Relaxed structures from a DFT study of these cases:
- a 2-atom Re cluster on monolayer WSe2
- a single Re adatom on monolayer WSe2
- a 3-atom Re cluster on monolayer WSe2
- a 4-atom Re cluster on monolayer WSe2
- a 5-atom Re cluster on monolayer WSe2
- a 6-atom Re cluster on monolayer WSe2

They can include metastable forms and reference structures, such as a clean host or a free molecule. Learned potentials proposed many of the starting structures, and made any amorphous part.

A slab (Re3Se32W16, net moment 1 μB), relaxed in r2SCAN+rVV10:
51
Lattice="13.1976 0 0 6.5988 11.4295 0 0 0 21.8" pbc="T T F"
Se 11.557 0.905 1.94
Se 9.862 3.842 1.94
Se 4.94 0.94 1.977
Se 8.231 0.942 1.957
Se 1.656 0.988 2.049
Se 3.297 3.813 2.006
Se 6.584 3.82 1.965
Se 4.96 6.673 1.985
Se 8.277 6.684 2.012
Se 11.582 6.655 2.049
Se 14.849 6.664 2.006
Se 6.627 9.541 2.012
Se 9.913 9.533 2.03
Se 13.182 9.522 1.976
Se 16.499 9.506 1.965
Se 13.207 3.815 2.054
W 4.959 2.827 3.64
W 11.441 2.796 3.584
W 8.236 2.857 3.615
W 6.611 5.715 3.647
W 4.955 8.582 3.647
W 14.826 8.596 3.64
W 13.19 11.425 3.648
W 16.49 11.418 3.615
W 3.329 0.03 3.678
W 13.179 0.025 3.679
W 1.688 2.887 3.708
W 3.297 5.713 3.652
W 9.911 5.687 3.679
W 13.242 5.733 3.708
W 8.262 8.58 3.685
W 11.589 8.583 3.678
Se 11.494 0.928 5.31
Se 4.972 0.961 5.342
Se 8.249 0.952 5.284
Se 6.609 3.8 5.296
Se 9.851 3.775 5.31
Se 4.974 6.682 5.302
Se 8.252 6.658 5.33
Se 6.592 9.532 5.33
Se 9.922 9.538 5.337
Se 13.217 9.54 5.342
Se 16.494 9.538 5.296
Se 1.654 0.963 5.422
Se 12.925 3.653 5.374
Se 3.398 3.853 5.391
Se 11.559 6.665 5.422
Se 14.934 6.731 5.391
Re 14.751 3.151 6.793
Re 13.404 5.484 6.794
Re 14.002 4.274 8.618

A slab (Re3Se32W16, net moment 1 μB), relaxed in r2SCAN+rVV10:
51
Lattice="13.1976 0 0 6.5988 11.4295 0 0 0 21.8" pbc="T T F"
Se 6.518 3.971 1.818
Se 13.276 3.97 1.82
Se 8.237 0.894 1.872
Se 11.563 0.888 1.865
Se 1.665 0.97 1.851
Se 4.936 0.971 1.852
Se 9.898 3.618 1.851
Se 3.3 3.872 1.865
Se 6.652 9.494 1.946
Se 13.146 9.497 1.948
Se 16.497 9.527 1.932
Se 4.994 6.708 1.97
Se 14.802 6.708 1.969
Se 9.899 9.496 1.963
Se 8.382 6.579 2.233
Se 11.415 6.581 2.23
W 0.03 0.033 3.534
W 3.3 0.035 3.548
W 6.569 0.035 3.536
W 8.006 2.813 3.463
W 11.787 2.802 3.457
W 4.931 2.893 3.513
W 14.865 2.893 3.512
W 16.497 5.756 3.576
W 14.852 8.613 3.621
W 18.142 8.613 3.62
W 16.502 11.402 3.609
W 6.556 5.731 3.703
W 13.238 5.733 3.702
W 8.271 8.65 3.689
W 11.525 8.65 3.69
W 9.901 5.128 3.771
Re 9.9 2.759 5.067
Se 1.674 1.004 5.197
Se 4.925 1.004 5.199
Se 3.298 3.823 5.198
Se 8.207 0.892 5.3
Se 11.595 0.89 5.301
Se 6.467 3.799 5.32
Se 13.323 3.796 5.313
Se 4.882 6.711 5.294
Se 14.913 6.71 5.293
Se 16.497 9.539 5.295
Se 6.572 9.639 5.27
Se 9.898 9.65 5.309
Se 13.226 9.64 5.271
Se 7.92 7.001 5.637
Se 11.874 6.999 5.634
Re 8.791 4.877 6.175
Re 10.998 4.879 6.183
Se 9.895 3.018 7.544

A slab (Re3Se32W16, net moment 3 μB), relaxed in PBEsol:
51
Lattice="13.0828 0 0 6.5414 11.33 0 0 0 21.6103" pbc="T T F"
Se 6.54 3.776 1.945
Se 13.092 3.773 1.94
Se 9.813 9.451 1.94
Se 1.635 0.944 1.951
Se 4.911 0.946 1.955
Se 8.177 0.944 1.957
Se 11.448 0.939 1.952
Se 3.275 3.78 1.955
Se 9.817 3.777 1.982
Se 4.906 6.609 1.956
Se 8.179 6.613 1.982
Se 11.44 6.605 1.988
Se 14.718 6.609 1.955
Se 6.537 9.445 1.952
Se 13.082 9.442 1.955
Se 16.352 9.441 1.968
W 0 0 3.629
W 3.27 0.002 3.625
W 9.813 0.007 3.635
W 1.637 2.831 3.625
W 4.911 2.835 3.626
W 8.158 2.827 3.631
W 11.478 2.819 3.624
W 13.103 5.637 3.624
W 6.527 5.652 3.631
W 16.353 5.668 3.63
W 4.912 8.495 3.635
W 8.18 8.531 3.624
W 11.434 8.529 3.625
W 14.71 8.493 3.635
W 13.085 11.328 3.63
W 9.798 5.657 3.65
Se 1.64 0.947 5.3
Se 4.904 0.947 5.299
Se 8.174 0.943 5.309
Se 11.453 0.943 5.31
Se 9.819 3.716 5.328
Se 3.272 3.773 5.299
Se 6.534 3.772 5.319
Se 13.095 3.765 5.316
Se 4.903 6.607 5.309
Se 8.127 6.644 5.328
Se 11.472 6.623 5.302
Se 14.719 6.604 5.308
Se 6.543 9.447 5.31
Se 13.079 9.446 5.308
Se 16.353 9.442 5.303
Se 9.808 9.458 5.316
Re 9.803 4.314 7.673
Re 8.625 6.314 7.673
Re 10.904 6.31 7.7

A slab (Re3Se32W16, net moment 5 μB), relaxed in rev-vdW-DF2:
51
Lattice="13.2181 0 0 6.609 11.4472 0 0 0 21.8338" pbc="T T F"
Se 1.65 0.952 1.984
Se 4.959 0.953 1.984
Se 8.261 0.952 1.986
Se 11.566 0.952 1.986
Se 3.305 3.818 1.984
Se 6.604 3.813 1.971
Se 9.915 3.815 2.006
Se 13.224 3.812 1.972
Se 4.955 6.678 1.985
Se 8.261 6.679 2.006
Se 11.566 6.678 2.007
Se 14.872 6.678 1.985
Se 6.608 9.54 1.986
Se 9.913 9.546 1.972
Se 13.22 9.541 1.985
Se 16.523 9.539 2.001
W -0.002 -0.001 3.668
W 3.304 0 3.664
W 6.611 -0.001 3.668
W 9.913 0.009 3.676
W 1.652 2.861 3.664
W 4.957 2.862 3.664
W 8.234 2.857 3.664
W 11.594 2.856 3.665
W 3.305 5.726 3.668
W 6.59 5.702 3.664
W 9.912 5.723 3.678
W 13.237 5.702 3.664
W 4.964 8.581 3.676
W 8.271 8.613 3.665
W 11.557 8.613 3.664
W 14.863 8.581 3.675
Se 1.655 0.955 5.347
Se 4.954 0.956 5.346
Se 3.305 3.812 5.346
Se 8.256 0.955 5.357
Se 11.57 0.954 5.358
Se 6.596 3.808 5.364
Se 9.914 3.778 5.355
Se 13.232 3.808 5.364
Se 4.955 6.672 5.358
Se 8.228 6.695 5.355
Se 11.598 6.697 5.353
Se 14.872 6.673 5.357
Se 6.612 9.543 5.358
Se 13.215 9.543 5.358
Se 16.523 9.539 5.352
Se 9.914 9.555 5.364
Re 9.924 4.39 7.794
Re 8.748 6.374 7.794
Re 11.053 6.399 7.786

A slab (Re3Se32W16, net moment 1 μB), relaxed in PBEsol:
51
Lattice="13.0828 0 0 6.5414 11.33 0 0 0 21.6103" pbc="T T F"
Se 11.45 0.943 1.934
Se 9.798 3.768 1.942
Se 13.086 3.785 1.945
Se 8.163 6.601 1.942
Se 11.426 6.596 1.913
Se 6.541 9.445 1.934
Se 9.821 9.441 1.944
Se 1.643 0.949 1.955
Se 4.921 0.934 1.966
Se 8.162 0.939 1.951
Se 3.27 3.794 1.966
Se 6.538 3.775 1.953
Se 4.894 6.599 1.951
Se 14.714 6.64 1.994
Se 13.108 9.423 1.994
Se 16.317 9.421 2.014
W 9.81 0.038 3.624
W 4.909 2.834 3.627
W 8.171 2.826 3.629
W 11.444 2.833 3.606
W 14.718 2.841 3.627
W 6.533 5.664 3.629
W 9.807 5.662 3.613
W 13.029 5.692 3.602
W 11.444 8.438 3.601
W 4.938 8.476 3.623
W 8.176 8.494 3.606
W 9.819 11.325 3.627
W 19.622 11.329 3.617
W 6.568 0 3.65
W 3.284 5.688 3.65
W 14.695 8.484 3.702
Se 1.635 0.943 5.292
Se 8.19 0.948 5.328
Se 4.903 0.953 5.301
Se 11.46 0.967 5.293
Se 3.276 3.77 5.301
Se 6.543 3.777 5.303
Se 9.812 3.778 5.286
Se 13.066 3.789 5.277
Se 4.916 6.618 5.327
Se 8.178 6.608 5.286
Se 11.427 6.598 5.315
Se 6.567 9.441 5.293
Se 9.815 9.42 5.277
Se 16.522 9.539 5.349
Se 14.7 6.509 5.408
Se 12.987 9.477 5.408
Re 14.823 8.559 6.724
Re 16.602 9.593 8.076
Re 14.944 8.637 9.04

A slab (Re3Se32W16, net moment 1 μB), relaxed in rev-vdW-DF2:
51
Lattice="13.2181 0 0 6.609 11.4472 0 0 0 21.8338" pbc="T T F"
Se 11.545 6.665 1.94
Se 4.971 0.946 1.995
Se 8.249 0.95 1.98
Se 1.66 0.958 1.984
Se 11.566 0.951 1.963
Se 3.304 3.832 1.995
Se 6.605 3.813 1.982
Se 9.899 3.807 1.971
Se 13.222 3.824 1.973
Se 4.947 6.669 1.98
Se 8.247 6.67 1.971
Se 14.865 6.708 2.024
Se 6.607 9.541 1.963
Se 9.923 9.538 1.973
Se 13.242 9.52 2.025
Se 16.487 9.518 2.046
W 11.562 2.862 3.643
W 9.909 5.721 3.65
W 13.163 5.751 3.638
W 11.562 8.524 3.638
W 8.26 8.582 3.643
W 6.637 0.003 3.686
W 9.911 0.04 3.663
W 4.96 2.864 3.666
W 8.256 2.856 3.666
W 14.87 2.87 3.664
W 3.32 5.747 3.686
W 6.601 5.722 3.666
W 4.99 8.562 3.663
W 14.845 8.57 3.742
W 9.921 11.442 3.664
W 19.824 11.446 3.654
Se 1.651 0.953 5.337
Se 4.954 0.962 5.346
Se 11.58 0.978 5.339
Se 3.31 3.81 5.347
Se 6.611 3.817 5.349
Se 9.914 3.817 5.331
Se 13.2 3.828 5.322
Se 8.263 6.677 5.331
Se 6.637 9.539 5.338
Se 9.915 9.518 5.322
Se 8.273 0.96 5.374
Se 4.968 6.684 5.373
Se 11.545 6.665 5.361
Se 16.686 9.632 5.397
Se 14.855 6.575 5.455
Se 13.124 9.579 5.455
Re 14.968 8.643 6.788
Re 16.728 9.658 8.207
Re 15.039 8.687 9.12

A slab (Re4Se32W16), relaxed in r2SCAN+rVV10:
52
Lattice="13.1976 0 0 6.5988 11.4295 0 0 0 21.8" pbc="T T F"
Se 11.539 0.946 1.992
Se 1.667 0.973 2.013
Se 4.963 0.957 1.987
Se 8.254 0.951 1.996
Se 3.289 3.8 2.042
Se 6.583 3.802 2.008
Se 9.89 3.814 1.977
Se 13.228 3.805 2.024
Se 4.94 6.66 2.003
Se 8.239 6.664 1.993
Se 11.548 6.666 1.979
Se 14.858 6.672 1.987
Se 6.598 9.524 1.986
Se 9.9 9.525 1.983
Se 13.206 9.527 1.994
Se 16.494 9.527 1.993
W 13.193 0.009 3.634
W 11.539 2.852 3.633
W 9.896 5.715 3.647
W 11.551 8.571 3.645
W 3.338 0 3.651
W 6.604 0.002 3.662
W 1.652 2.841 3.701
W 4.946 2.817 3.676
W 8.25 2.855 3.656
W 6.59 5.712 3.664
W 13.209 5.747 3.656
W 16.47 5.734 3.673
W 8.248 8.573 3.651
W 14.851 8.569 3.663
W 18.139 8.576 3.654
W 16.49 11.42 3.669
Se 4.96 0.933 5.349
Se 8.252 0.955 5.329
Se 6.606 3.803 5.325
Se 9.899 3.811 5.308
Se 4.949 6.681 5.324
Se 8.249 6.669 5.318
Se 11.538 6.683 5.315
Se 14.838 6.677 5.348
Se 6.592 9.526 5.309
Se 9.91 9.511 5.31
Se 13.198 9.524 5.319
Se 16.498 9.524 5.333
Se 1.667 0.804 5.407
Se 11.574 0.986 5.351
Se 3.333 3.848 5.393
Se 13.092 3.9 5.377
Re 14.746 2.833 6.782
Re 12.618 1.354 7.572
Re 12.683 3.453 8.206
Re 14.566 2.488 9.036

A slab (Re4Se32W16), relaxed in r2SCAN+rVV10:
52
Lattice="13.1976 0 0 6.5988 11.4295 0 0 0 21.8" pbc="T T F"
Se 1.65 0.944 1.978
Se 4.964 0.953 2.019
Se 8.231 0.961 2.049
Se 11.529 0.96 2.019
Se 3.318 3.799 1.997
Se 6.605 3.799 2.021
Se 9.894 3.786 2.016
Se 13.196 3.766 1.96
Se 8.241 6.639 1.974
Se 4.955 6.67 1.981
Se 11.549 6.666 2.006
Se 14.887 6.694 1.957
Se 6.569 9.542 1.962
Se 9.923 9.546 1.977
Se 13.215 9.54 2.015
Se 16.48 9.537 2.018
W 1.65 2.844 3.646
W 3.308 5.72 3.646
W 9.859 5.678 3.636
W 13.276 5.673 3.594
W 8.24 8.577 3.572
W 11.563 8.617 3.637
W 3.289 0.011 3.668
W 9.889 0.004 3.694
W 13.199 0.007 3.654
W 4.952 2.855 3.687
W 8.246 2.875 3.705
W 11.556 2.867 3.681
W 6.587 5.721 3.668
W 14.841 8.558 3.681
W 18.141 8.567 3.654
W 13.178 11.422 3.705
Se 11.677 6.588 5.226
Se 11.563 0.949 5.337
Se 1.643 0.962 5.329
Se 3.29 3.814 5.316
Se 13.231 3.81 5.317
Se 14.863 6.641 5.319
Se 4.938 6.669 5.326
Se 6.61 9.519 5.295
Se 16.506 9.514 5.337
Se 4.925 0.953 5.359
Se 8.239 0.958 5.359
Se 6.587 3.832 5.357
Se 9.902 3.798 5.415
Se 8.176 6.759 5.357
Se 9.78 9.549 5.363
Se 13.208 9.527 5.418
Re 9.97 6.014 6.847
Re 11.324 8.36 6.833
Re 8.934 8.187 7.628
Re 10.623 7.199 8.752

A slab (Re4Se32W16), relaxed in r2SCAN+rVV10:
52
Lattice="13.1976 0 0 6.5988 11.4295 0 0 0 21.8" pbc="T T F"
Se 4.966 0.944 2.009
Se 8.258 0.947 2.023
Se 1.663 0.961 1.967
Se 11.52 0.974 1.979
Se 3.298 3.793 1.967
Se 6.609 3.793 1.99
Se 9.889 3.825 2.024
Se 13.182 3.819 1.993
Se 4.936 6.641 1.968
Se 8.252 6.665 2.019
Se 11.53 6.667 2.022
Se 14.813 6.68 1.977
Se 9.919 9.525 1.988
Se 13.209 9.519 2.022
Se 6.616 9.551 1.963
Se 16.508 9.518 2.051
W 13.188 0.055 3.622
W 14.843 2.86 3.641
W 6.583 5.69 3.648
W 16.44 5.694 3.619
W 5.014 8.539 3.636
W 8.262 8.599 3.643
W 9.922 0.024 3.686
W 4.95 2.862 3.658
W 8.246 2.855 3.683
W 11.545 2.86 3.67
W 9.894 5.718 3.7
W 13.193 5.716 3.669
W 14.838 8.538 3.684
W 11.55 8.575 3.681
W 9.895 11.427 3.657
W 13.209 11.423 3.687
Se 1.643 0.962 5.314
Se 4.941 0.957 5.327
Se 11.567 0.965 5.348
Se 3.287 3.812 5.314
Se 6.587 3.81 5.339
Se 13.203 3.807 5.328
Se 4.908 6.593 5.26
Se 14.844 6.644 5.347
Se 9.892 9.535 5.336
Se 6.642 9.594 5.255
Se 8.256 0.952 5.355
Se 9.9 3.804 5.351
Se 8.206 6.693 5.399
Se 11.554 6.669 5.351
Se 13.203 9.518 5.354
Se 16.548 9.498 5.379
Re 4.992 6.766 7.702
Re 7.211 7.273 7.727
Re 17.532 8.956 7.704
Re 6.562 9.46 7.725

A slab (Re4Se32W16, net moment 2 μB), relaxed in r2SCAN+rVV10:
52
Lattice="13.1976 0 0 6.5988 11.4295 0 0 0 21.8" pbc="T T F"
Se 1.691 0.984 1.939
Se 6.591 9.477 1.948
Se 4.963 0.959 1.978
Se 8.239 0.96 1.989
Se 11.543 0.96 2.008
Se 3.281 3.825 2.018
Se 6.592 3.816 1.989
Se 9.911 3.812 2.004
Se 13.176 3.815 2.042
Se 8.253 6.649 1.979
Se 4.928 6.675 2.018
Se 11.557 6.669 1.994
Se 14.833 6.673 2.036
Se 9.913 9.517 1.973
Se 13.202 9.51 1.985
Se 16.486 9.533 2.024
W 3.306 0.002 3.629
W 8.258 2.862 3.648
W 8.253 8.561 3.63
W 6.696 11.382 3.581
W 13.195 11.397 3.646
W 9.86 0.006 3.66
W 1.638 2.831 3.678
W 4.948 2.856 3.655
W 11.527 2.87 3.689
W 6.6 5.721 3.658
W 9.916 5.736 3.656
W 13.159 5.729 3.689
W 16.486 5.721 3.692
W 11.555 8.572 3.662
W 14.821 8.599 3.686
W 18.153 8.59 3.68
Se 11.698 0.818 5.228
Se 1.672 0.922 5.316
Se 4.945 0.94 5.305
Se 3.301 3.796 5.332
Se 6.587 3.817 5.313
Se 4.957 6.673 5.337
Se 8.251 6.68 5.314
Se 14.829 6.68 5.349
Se 6.638 9.517 5.31
Se 9.894 9.528 5.299
Se 8.182 0.994 5.38
Se 13.216 3.816 5.436
Se 9.818 3.862 5.401
Se 11.529 6.685 5.355
Se 13.178 9.535 5.353
Se 16.492 9.538 5.411
Re 11.485 2.565 6.794
Re 9.983 0.337 6.866
Re 12.084 1.185 8.532
Re 9.924 1.566 8.794

A slab (Re4Se32W16), relaxed in PBEsol:
52
Lattice="13.0828 0 0 6.5414 11.33 0 0 0 21.6103" pbc="T T F"
Se 1.65 0.95 1.928
Se 11.418 0.961 1.935
Se 3.273 3.76 1.927
Se 13.073 3.782 1.947
Se 14.688 6.626 1.934
Se 4.92 0.936 1.969
Se 8.185 0.939 1.978
Se 6.552 3.763 1.953
Se 9.803 3.785 1.968
Se 4.903 6.596 1.959
Se 8.178 6.608 1.975
Se 11.435 6.613 1.967
Se 9.83 9.439 1.953
Se 13.091 9.438 1.977
Se 16.365 9.435 2.001
Se 6.551 9.451 1.96
W 9.828 0.013 3.649
W 13.072 0.058 3.587
W 1.636 2.832 3.609
W 4.908 2.837 3.627
W 8.177 2.83 3.646
W 11.444 2.835 3.627
W 6.544 5.64 3.632
W 16.297 5.645 3.586
W 9.811 5.666 3.644
W 13.078 5.667 3.627
W 4.934 8.481 3.642
W 8.2 8.507 3.632
W 11.45 8.499 3.646
W 14.715 8.477 3.648
W 9.809 11.326 3.627
W 13.094 11.323 3.65
Se 4.863 6.539 5.242
Se 6.581 9.513 5.244
Se 4.901 0.948 5.302
Se 8.184 0.943 5.326
Se 1.627 0.952 5.289
Se 11.461 0.959 5.315
Se 3.26 3.78 5.289
Se 6.536 3.769 5.319
Se 9.818 3.777 5.316
Se 13.086 3.775 5.292
Se 11.45 6.605 5.315
Se 14.711 6.59 5.314
Se 13.088 9.436 5.325
Se 9.816 9.45 5.318
Se 8.135 6.633 5.378
Se 16.384 9.424 5.381
Re 7.152 7.195 7.648
Re 4.932 6.703 7.669
Re 17.345 8.878 7.659
Re 6.483 9.369 7.67

A slab (Re4Se32W16), relaxed in rev-vdW-DF2:
52
Lattice="13.2181 0 0 6.609 11.4472 0 0 0 21.8338" pbc="T T F"
Se 4.971 0.946 1.999
Se 8.269 0.949 2.006
Se 1.667 0.96 1.958
Se 11.539 0.97 1.965
Se 3.307 3.799 1.958
Se 6.62 3.803 1.985
Se 9.905 3.823 1.995
Se 13.209 3.82 1.975
Se 4.953 6.663 1.987
Se 8.262 6.677 2.005
Se 11.554 6.681 1.995
Se 14.842 6.693 1.964
Se 9.931 9.537 1.984
Se 13.226 9.536 2.006
Se 16.533 9.534 2.031
Se 6.619 9.55 1.988
W 13.208 0.058 3.627
W 1.653 2.861 3.647
W 16.466 5.702 3.626
W 9.928 0.014 3.686
W 4.959 2.866 3.666
W 8.262 2.859 3.684
W 11.562 2.865 3.664
W 6.611 5.7 3.671
W 9.914 5.723 3.678
W 13.213 5.724 3.663
W 4.985 8.569 3.678
W 8.284 8.595 3.67
W 11.569 8.586 3.683
W 14.865 8.565 3.684
W 9.911 11.444 3.666
W 13.23 11.44 3.688
Se 1.646 0.964 5.337
Se 4.952 0.957 5.349
Se 3.293 3.817 5.337
Se 13.221 3.814 5.339
Se 4.913 6.61 5.287
Se 6.647 9.609 5.288
Se 8.269 0.952 5.373
Se 11.578 0.972 5.359
Se 6.605 3.807 5.365
Se 9.919 3.817 5.361
Se 8.222 6.7 5.424
Se 11.567 6.673 5.361
Se 14.86 6.658 5.358
Se 9.92 9.548 5.364
Se 13.223 9.533 5.372
Se 16.552 9.522 5.423
Re 7.207 7.28 7.743
Re 4.978 6.782 7.76
Re 17.53 8.97 7.751
Re 6.542 9.466 7.764

A slab (Re4Se32W16), relaxed in PBEsol:
52
Lattice="13.0828 0 0 6.5414 11.33 0 0 0 21.6103" pbc="T T F"
Se 1.679 0.977 1.884
Se 4.917 0.95 1.926
Se 8.162 0.959 1.942
Se 6.54 3.786 1.948
Se 8.187 6.584 1.936
Se 6.53 9.391 1.9
Se 9.833 9.431 1.928
Se 13.092 9.422 1.935
Se 11.441 0.979 1.996
Se 3.245 3.794 1.98
Se 9.843 3.766 1.977
Se 13.051 3.775 2.012
Se 4.884 6.623 1.978
Se 11.455 6.605 1.957
Se 14.7 6.616 2.004
Se 16.344 9.448 1.976
W 6.655 11.281 3.533
W 3.274 0.005 3.588
W 1.615 2.789 3.642
W 4.905 2.828 3.613
W 8.191 2.836 3.617
W 6.543 5.676 3.623
W 9.829 5.676 3.63
W 8.184 8.484 3.589
W 11.461 8.497 3.626
W 17.992 8.524 3.649
W 13.075 11.294 3.603
W 16.295 11.323 3.622
W 11.433 2.867 3.707
W 13.04 5.675 3.663
W 16.345 5.677 3.661
W 14.7 8.534 3.658
Se 11.602 0.77 5.217
Se 1.654 0.903 5.296
Se 4.898 0.929 5.272
Se 8.097 0.981 5.328
Se 3.274 3.758 5.298
Se 6.523 3.787 5.283
Se 4.917 6.622 5.313
Se 8.178 6.627 5.288
Se 11.427 6.628 5.336
Se 14.7 6.629 5.322
Se 6.591 9.438 5.279
Se 9.81 9.447 5.265
Se 13.063 9.458 5.329
Se 9.713 3.836 5.407
Se 13.127 3.802 5.435
Se 16.342 9.455 5.406
Re 11.397 2.551 6.746
Re 9.839 0.355 6.859
Re 12.018 1.107 8.405
Re 9.885 1.585 8.764

A slab (Re4Se32W16), relaxed in rev-vdW-DF2:
52
Lattice="13.2181 0 0 6.609 11.4472 0 0 0 21.8338" pbc="T T F"
Se 1.696 0.982 1.918
Se 6.601 9.493 1.933
Se 4.966 0.96 1.961
Se 8.243 0.967 1.969
Se 11.562 0.987 2.017
Se 3.281 3.831 2.011
Se 6.606 3.825 1.978
Se 9.944 3.81 2.002
Se 13.19 3.814 2.04
Se 4.936 6.689 2.008
Se 8.27 6.657 1.967
Se 11.574 6.676 1.987
Se 14.853 6.682 2.032
Se 9.933 9.532 1.964
Se 13.226 9.521 1.968
Se 16.513 9.538 1.995
W 3.308 0.007 3.634
W 8.279 2.866 3.649
W 8.267 8.573 3.632
W 6.718 11.404 3.574
W 13.209 11.415 3.646
W 16.465 11.431 3.646
W 1.632 2.816 3.679
W 4.957 2.857 3.655
W 11.551 2.897 3.739
W 6.611 5.734 3.662
W 9.93 5.738 3.666
W 13.175 5.733 3.7
W 16.514 5.734 3.699
W 11.579 8.585 3.667
W 14.856 8.619 3.694
W 18.175 8.611 3.684
Se 11.698 0.786 5.263
Se 1.667 0.915 5.345
Se 4.952 0.942 5.326
Se 3.306 3.797 5.346
Se 6.597 3.824 5.329
Se 8.262 6.694 5.337
Se 6.653 9.538 5.325
Se 9.912 9.544 5.316
Se 8.2 0.989 5.369
Se 9.819 3.875 5.446
Se 4.967 6.69 5.359
Se 11.545 6.695 5.383
Se 14.853 6.696 5.368
Se 13.202 9.554 5.374
Se 16.511 9.555 5.44
Se 13.259 3.838 5.479
Re 11.517 2.581 6.825
Re 9.923 0.404 6.979
Re 12.121 1.188 8.537
Re 9.958 1.674 8.852

A slab (Re5Se32W16, net moment 1 μB), relaxed in r2SCAN+rVV10:
53
Lattice="13.1976 0 0 6.5988 11.4295 0 0 0 21.8" pbc="T T F"
Se 8.245 0.946 2.02
Se 1.659 0.955 1.994
Se 4.948 0.953 2.019
Se 11.538 0.955 1.994
Se 3.301 3.799 1.993
Se 6.6 3.791 2.012
Se 9.897 3.788 1.976
Se 13.197 3.809 1.989
Se 4.93 6.662 1.985
Se 8.251 6.668 2.002
Se 11.567 6.682 1.976
Se 14.842 6.676 1.992
Se 6.594 9.543 1.986
Se 9.916 9.535 2.009
Se 13.201 9.532 2.021
Se 16.501 9.525 2.016
W 6.559 5.702 3.643
W 9.95 5.683 3.624
W 8.242 8.614 3.643
W 3.293 0.008 3.674
W 6.593 0.003 3.691
W 9.903 0.005 3.678
W 13.194 0.025 3.651
W 4.937 2.857 3.674
W 8.266 2.856 3.676
W 11.544 2.858 3.656
W 14.842 2.859 3.657
W 13.196 5.715 3.653
W 16.473 5.703 3.651
W 4.967 8.559 3.656
W 11.553 8.559 3.676
W 14.847 8.565 3.676
Se 8.27 6.656 5.203
Se 1.639 0.968 5.333
Se 4.939 0.958 5.349
Se 8.254 0.952 5.35
Se 11.553 0.963 5.334
Se 3.281 3.811 5.332
Se 9.912 3.819 5.335
Se 13.196 3.811 5.322
Se 11.549 6.649 5.332
Se 4.92 6.651 5.35
Se 14.84 6.657 5.331
Se 13.201 9.518 5.346
Se 16.513 9.516 5.329
Se 6.596 9.557 5.349
Se 6.609 3.816 5.372
Se 9.897 9.514 5.376
Re 7.976 6.824 7.592
Re 5.574 6.53 7.721
Re 7.031 9.048 7.724
Re 6.852 4.723 7.786
Re 9.234 8.847 7.792

A slab (Re5Se32W16, net moment 1 μB), relaxed in r2SCAN+rVV10:
53
Lattice="13.1976 0 0 6.5988 11.4295 0 0 0 21.8" pbc="T T F"
Se 4.914 0.956 2.016
Se 8.256 0.968 1.971
Se 11.557 0.952 2.038
Se 3.287 3.792 2.026
Se 6.566 3.829 1.956
Se 9.946 3.839 1.958
Se 13.202 3.793 2.032
Se 14.846 6.631 1.985
Se 4.944 6.66 1.987
Se 8.252 6.685 1.993
Se 11.559 6.676 1.999
Se 6.612 9.548 2.012
Se 9.89 9.538 2.015
Se 13.19 9.51 1.985
Se 16.509 9.504 1.972
Se 1.638 0.942 2.051
W 8.26 2.946 3.581
W 6.598 5.715 3.646
W 14.851 8.542 3.63
W 4.971 8.561 3.645
W 13.181 11.427 3.618
W 16.495 11.393 3.645
W 1.647 2.845 3.707
W 4.963 2.863 3.676
W 11.527 2.868 3.684
W 3.299 5.709 3.667
W 9.905 5.721 3.651
W 13.198 5.713 3.674
W 8.247 8.576 3.676
W 11.533 8.573 3.664
W 9.891 11.416 3.703
W 19.787 11.421 3.716
Se 8.238 1.038 5.173
Se 3.315 3.812 5.348
Se 6.626 3.82 5.315
Se 9.874 3.831 5.324
Se 4.958 6.664 5.323
Se 8.249 6.661 5.319
Se 11.545 6.671 5.331
Se 14.851 6.666 5.329
Se 13.238 9.524 5.322
Se 16.497 9.478 5.297
Se 1.648 0.945 5.379
Se 4.989 0.939 5.393
Se 11.491 0.943 5.409
Se 13.185 3.814 5.353
Se 6.593 9.5 5.354
Se 9.899 9.507 5.358
Re 8.063 1.084 7.551
Re 13.959 10.224 7.575
Re 5.78 0.531 7.747
Re 10.319 0.464 7.793
Re 16.285 9.748 7.775

A slab (Re5Se32W16, net moment 1 μB), relaxed in r2SCAN+rVV10:
53
Lattice="13.1976 0 0 6.5988 11.4295 0 0 0 21.8" pbc="T T F"
Se 1.648 0.946 1.98
Se 4.947 0.952 1.976
Se 8.259 0.96 1.993
Se 11.546 0.952 1.992
Se 3.309 3.845 2.036
Se 6.61 3.812 1.98
Se 9.895 3.81 1.993
Se 13.188 3.81 1.988
Se 4.931 6.665 2.027
Se 8.246 6.665 2.003
Se 11.543 6.673 1.988
Se 14.881 6.667 2.03
Se 6.591 9.521 2.004
Se 9.893 9.518 1.995
Se 13.202 9.518 1.986
Se 16.5 9.537 1.984
W 3.299 0.001 3.649
W 6.601 0.001 3.641
W 14.822 2.855 3.64
W 13.193 5.7 3.643
W 9.902 0.001 3.665
W 13.194 0.005 3.658
W 4.989 2.845 3.651
W 8.246 2.862 3.664
W 11.539 2.851 3.659
W 3.312 5.731 3.714
W 6.594 5.683 3.659
W 9.902 5.708 3.66
W 8.243 8.569 3.665
W 11.55 8.573 3.658
W 14.869 8.608 3.658
W 18.111 8.589 3.662
Se 1.646 0.949 5.315
Se 4.961 0.936 5.314
Se 8.243 0.952 5.318
Se 11.549 0.958 5.328
Se 6.601 3.804 5.345
Se 9.901 3.805 5.328
Se 13.215 3.826 5.346
Se 8.252 6.656 5.318
Se 11.546 6.666 5.315
Se 6.591 9.533 5.319
Se 9.899 9.529 5.319
Se 13.195 9.545 5.315
Se 3.313 3.63 5.385
Se 5.024 6.702 5.394
Se 14.73 6.74 5.396
Se 16.494 9.54 5.351
Re 3.266 5.627 6.73
Re 14.299 4.248 7.696
Re 3.195 3.425 8.066
Re 14.884 6.183 8.748
Re 3.78 5.389 9.112
